Relaxed surfaces of WO3 (Pmn21)

Miller indices refer to the conventional cell with roughly a = 12.7 Å, b = 3.9 Å, c = 7.3 Å. A slab's termination, or an adsorbate's site, needn't be the most stable one. Unless it was free, the lattice is the bulk crystal's, which may come from another functional.

A (010) slab with H2O added as an adsorbate (2 H, 37 O and 12 W atoms), relaxed in r2SCAN with the first 21 atoms held:
51
Lattice="7.3026 0 0 0 12.6761 0 0 0 22.6839" pbc="T T F"
O 0.049 12.672 5.947
O 5.44 3.172 5.96
O 1.802 9.413 5.958
W 0.08 0.006 7.629
W 5.4 3.107 7.641
W 1.804 9.432 7.639
O 1.307 1.425 7.937
O 5.985 1.351 7.926
O 3.56 2.754 7.946
O 2.406 7.617 7.944
O 1.329 11.276 7.927
O 7.291 3.627 8.006
O 4.9 5.018 7.953
O 7.257 9.039 7.979
O 3.691 9.907 7.964
O 6.014 11.285 7.965
O 2.332 4.991 8.129
O 4.977 7.705 8.128
W 1.751 3.231 8.446
W 5.472 9.574 8.443
W 3.717 6.346 8.475
O 0.021 0.036 9.969
O 5.395 3.211 10.019
O 1.814 9.414 10.048
O 1.753 3.141 10.164
O 3.712 6.31 10.192
O 5.488 9.627 10.161
W 5.395 3.109 11.735
W 0.063 12.672 11.687
W 1.817 9.439 11.776
O 5.959 1.353 12.032
O 1.323 11.336 11.971
O 2.369 7.696 12.121
O 3.636 9.982 12.135
O 1.225 1.332 12.234
O 3.627 2.718 12.182
O 7.2 3.592 12.234
O 2.327 4.991 12.245
O 4.981 7.733 12.21
O 0.015 9.098 12.187
O 6.067 11.4 12.248
O 4.952 4.918 12.265
W 1.743 3.237 12.537
W 3.725 6.337 12.528
W 5.449 9.579 12.504
O 1.849 9.57 14.129
O 1.778 3.18 14.221
O 3.659 6.422 14.217
O 5.408 9.569 14.2
H 1.18 9.015 14.549
H 2.698 9.331 14.526

A (010) slab with H2O added as an adsorbate (2 H, 37 O and 12 W atoms), relaxed in r2SCAN with the first 21 atoms held:
51
Lattice="7.3026 0 0 0 12.6761 0 0 0 22.6839" pbc="T T F"
O 0.049 12.672 5.947
O 5.44 3.172 5.96
O 1.802 9.413 5.958
W 0.08 0.006 7.629
W 5.4 3.107 7.641
W 1.804 9.432 7.639
O 1.307 1.425 7.937
O 5.985 1.351 7.926
O 3.56 2.754 7.946
O 2.406 7.617 7.944
O 1.329 11.276 7.927
O 7.291 3.627 8.006
O 4.9 5.018 7.953
O 7.257 9.039 7.979
O 3.691 9.907 7.964
O 6.014 11.285 7.965
O 2.332 4.991 8.129
O 4.977 7.705 8.128
W 1.751 3.231 8.446
W 5.472 9.574 8.443
W 3.717 6.346 8.475
O 0.062 0.007 10.023
O 5.403 3.247 9.996
O 1.832 9.376 10.003
O 1.761 3.163 10.164
O 3.703 6.332 10.194
O 5.472 9.6 10.162
W 0.076 -0.001 11.748
W 5.412 3.13 11.711
W 1.816 9.432 11.72
O 5.974 1.377 11.973
O 1.343 11.294 12.014
O 1.282 1.359 12.149
O 6.03 11.371 12.135
O 3.648 2.74 12.163
O 7.216 3.604 12.219
O 2.363 7.725 12.211
O 0.041 9.101 12.205
O 3.601 9.97 12.203
O 4.966 4.939 12.253
O 2.335 5.004 12.258
O 4.984 7.744 12.26
W 1.758 3.241 12.513
W 5.449 9.589 12.512
W 3.734 6.337 12.567
O 7.267 0.032 14.088
O 1.782 3.118 14.2
O 5.495 9.685 14.203
O 3.697 6.355 14.252
H 6.951 11.912 14.533
H 0.726 0.37 14.573

A (010) slab with H2O added as an adsorbate (2 H, 37 O and 12 W atoms), relaxed in r2SCAN with the first 21 atoms held:
51
Lattice="7.3026 0 0 0 12.6761 0 0 0 22.6839" pbc="T T F"
O 0.049 12.672 5.947
O 5.44 3.172 5.96
O 1.802 9.413 5.958
W 0.08 0.006 7.629
W 5.4 3.107 7.641
W 1.804 9.432 7.639
O 1.307 1.425 7.937
O 5.985 1.351 7.926
O 3.56 2.754 7.946
O 2.406 7.617 7.944
O 1.329 11.276 7.927
O 7.291 3.627 8.006
O 4.9 5.018 7.953
O 7.257 9.039 7.979
O 3.691 9.907 7.964
O 6.014 11.285 7.965
O 2.332 4.991 8.129
O 4.977 7.705 8.128
W 1.751 3.231 8.446
W 5.472 9.574 8.443
W 3.717 6.346 8.475
O 7.289 0.086 9.956
O 5.383 3.222 10.025
O 1.659 9.43 10.064
O 1.751 3.146 10.164
O 3.735 6.284 10.188
O 5.56 9.612 10.163
W 0.044 0.026 11.672
W 5.379 3.125 11.74
W 1.897 9.477 11.803
O 3.635 10.08 11.908
O 1.256 11.348 11.925
O 2.395 7.706 11.992
O 5.932 1.371 12.052
O 1.21 1.347 12.216
O 3.608 2.743 12.177
O 7.186 3.607 12.224
O 2.308 5.014 12.236
O 4.925 7.789 12.197
O 6.035 11.408 12.236
O 4.945 4.937 12.286
O 7.261 8.999 12.407
W 1.726 3.258 12.529
W 3.708 6.349 12.512
W 5.371 9.636 12.489
H 0.32 8.949 13.353
O 1.762 9.522 13.836
O 1.759 3.195 14.211
O 3.608 6.467 14.193
O 5.183 9.658 14.166
H 2.411 9.097 14.405

A (010) slab with H2O added as an adsorbate (2 H, 37 O and 12 W atoms), relaxed in r2SCAN with the first 21 atoms held:
51
Lattice="7.3026 0 0 0 12.6761 0 0 0 22.6839" pbc="T T F"
O 0.049 12.672 5.947
O 5.44 3.172 5.96
O 1.802 9.413 5.958
W 0.08 0.006 7.629
W 5.4 3.107 7.641
W 1.804 9.432 7.639
O 1.307 1.425 7.937
O 5.985 1.351 7.926
O 3.56 2.754 7.946
O 2.406 7.617 7.944
O 1.329 11.276 7.927
O 7.291 3.627 8.006
O 4.9 5.018 7.953
O 7.257 9.039 7.979
O 3.691 9.907 7.964
O 6.014 11.285 7.965
O 2.332 4.991 8.129
O 4.977 7.705 8.128
W 1.751 3.231 8.446
W 5.472 9.574 8.443
W 3.717 6.346 8.475
O 1.836 9.377 10.023
O 0.077 12.669 9.97
O 5.472 3.185 10.051
O 1.725 3.142 10.163
O 3.688 6.354 10.191
O 5.483 9.622 10.162
W 1.826 9.433 11.74
W 0.084 12.663 11.689
W 5.406 3.082 11.775
O 5.988 1.309 11.986
O 3.603 2.698 12.039
O 1.352 11.301 12.03
O 4.957 4.946 12.134
O 1.246 1.314 12.23
O 2.33 4.997 12.2
O 2.375 7.726 12.23
O 4.994 7.74 12.247
O 0.053 9.099 12.223
O 3.62 9.973 12.212
O 6.088 11.385 12.248
O 7.231 3.579 12.274
W 1.767 3.244 12.492
W 3.753 6.328 12.519
W 5.46 9.585 12.546
O 5.248 3.039 14.132
O 1.946 3.172 14.18
O 3.749 6.253 14.209
O 5.462 9.593 14.23
H 4.33 3.095 14.437
H 5.72 3.758 14.566

A (010) slab with NH3 added as an adsorbate (3 H, 1 N, 36 O and 12 W atoms), relaxed in r2SCAN with the first 21 atoms held:
52
Lattice="7.3026 0 0 0 12.6761 0 0 0 22.6839" pbc="T T F"
O 0.049 12.672 5.947
O 5.44 3.172 5.96
O 1.802 9.413 5.958
W 0.08 0.006 7.629
W 5.4 3.107 7.641
W 1.804 9.432 7.639
O 1.307 1.425 7.937
O 5.985 1.351 7.926
O 3.56 2.754 7.946
O 2.406 7.617 7.944
O 1.329 11.276 7.927
O 7.291 3.627 8.006
O 4.9 5.018 7.953
O 7.257 9.039 7.979
O 3.691 9.907 7.964
O 6.014 11.285 7.965
O 2.332 4.991 8.129
O 4.977 7.705 8.128
W 1.751 3.231 8.446
W 5.472 9.574 8.443
W 3.717 6.346 8.475
O 0.042 0.024 9.967
O 5.389 3.213 10.02
O 1.822 9.44 10.048
O 1.752 3.14 10.164
O 3.718 6.304 10.193
O 5.478 9.629 10.16
W 5.392 3.098 11.735
W 0.072 12.664 11.685
W 1.801 9.414 11.787
O 5.959 1.353 12.03
O 1.318 11.338 12.017
O 2.359 7.682 12.104
O 7.292 9.089 12.126
O 3.634 9.981 12.134
O 1.222 1.334 12.238
O 3.623 2.715 12.181
O 7.196 3.595 12.229
O 2.326 4.99 12.237
O 4.972 7.729 12.212
O 6.057 11.41 12.231
O 4.952 4.911 12.288
W 1.737 3.242 12.533
W 3.735 6.33 12.527
W 5.438 9.588 12.483
O 1.773 3.185 14.217
O 3.638 6.434 14.214
N 1.836 9.525 14.155
O 5.457 9.592 14.181
H 2.329 8.723 14.539
H 2.32 10.356 14.478
H 0.902 9.531 14.552

A (010) slab with NH3 added as an adsorbate (3 H, 1 N, 36 O and 12 W atoms), relaxed in r2SCAN with the first 21 atoms held:
52
Lattice="7.3026 0 0 0 12.6761 0 0 0 22.6839" pbc="T T F"
O 0.049 12.672 5.947
O 5.44 3.172 5.96
O 1.802 9.413 5.958
W 0.08 0.006 7.629
W 5.4 3.107 7.641
W 1.804 9.432 7.639
O 1.307 1.425 7.937
O 5.985 1.351 7.926
O 3.56 2.754 7.946
O 2.406 7.617 7.944
O 1.329 11.276 7.927
O 7.291 3.627 8.006
O 4.9 5.018 7.953
O 7.257 9.039 7.979
O 3.691 9.907 7.964
O 6.014 11.285 7.965
O 2.332 4.991 8.129
O 4.977 7.705 8.128
W 1.751 3.231 8.446
W 5.472 9.574 8.443
W 3.717 6.346 8.475
O 0.067 0.004 9.968
O 5.398 3.156 10.05
O 1.832 9.375 10.024
O 1.758 3.137 10.162
O 3.684 6.359 10.192
O 5.482 9.625 10.162
W 1.82 9.436 11.741
W 0.085 12.67 11.686
W 5.386 3.08 11.786
O 5.979 1.309 12.017
O 1.348 11.309 12.027
O 3.587 2.71 12.122
O 7.236 3.603 12.132
O 4.951 4.954 12.128
O 1.236 1.32 12.226
O 2.33 5.017 12.219
O 2.376 7.736 12.239
O 4.995 7.751 12.242
O 0.05 9.107 12.225
O 3.615 9.986 12.212
O 6.083 11.393 12.253
W 1.74 3.27 12.481
W 3.761 6.337 12.52
W 5.452 9.598 12.545
N 5.413 3.098 14.159
O 1.74 3.2 14.179
O 3.773 6.259 14.212
O 5.455 9.604 14.23
H 4.933 2.293 14.545
H 6.359 3.107 14.528
H 4.942 3.926 14.514

A (010) slab (36 O and 12 W atoms), relaxed in r2SCAN with the first 21 atoms held:
48
Lattice="7.3026 0 0 0 12.6761 0 0 0 22.6839" pbc="T T F"
O 0.049 12.672 5.947
O 5.44 3.172 5.96
O 1.802 9.413 5.958
W 0.08 0.006 7.629
W 5.4 3.107 7.641
W 1.804 9.432 7.639
O 1.307 1.425 7.937
O 5.985 1.351 7.926
O 3.56 2.754 7.946
O 2.406 7.617 7.944
O 1.329 11.276 7.927
O 7.291 3.627 8.006
O 4.9 5.018 7.953
O 7.257 9.039 7.979
O 3.691 9.907 7.964
O 6.014 11.285 7.965
O 2.332 4.991 8.129
O 4.977 7.705 8.128
W 1.751 3.231 8.446
W 5.472 9.574 8.443
W 3.717 6.346 8.475
O 0.046 0.016 9.983
O 5.401 3.211 10.016
O 1.828 9.394 10.018
O 1.754 3.14 10.163
O 3.702 6.331 10.193
O 5.482 9.625 10.161
W 5.403 3.115 11.731
W 1.822 9.445 11.736
W 0.066 12.672 11.7
O 5.969 1.352 12.021
O 1.337 11.322 12.019
O 1.232 1.33 12.24
O 3.635 2.724 12.18
O 7.206 3.59 12.232
O 4.957 4.926 12.241
O 2.33 4.999 12.242
O 2.364 7.733 12.203
O 4.982 7.745 12.244
O 0.047 9.118 12.225
O 3.608 9.983 12.205
O 6.069 11.402 12.247
W 1.751 3.242 12.538
W 5.453 9.584 12.544
W 3.731 6.337 12.553
O 1.788 3.186 14.219
O 3.696 6.352 14.235
O 5.449 9.599 14.225
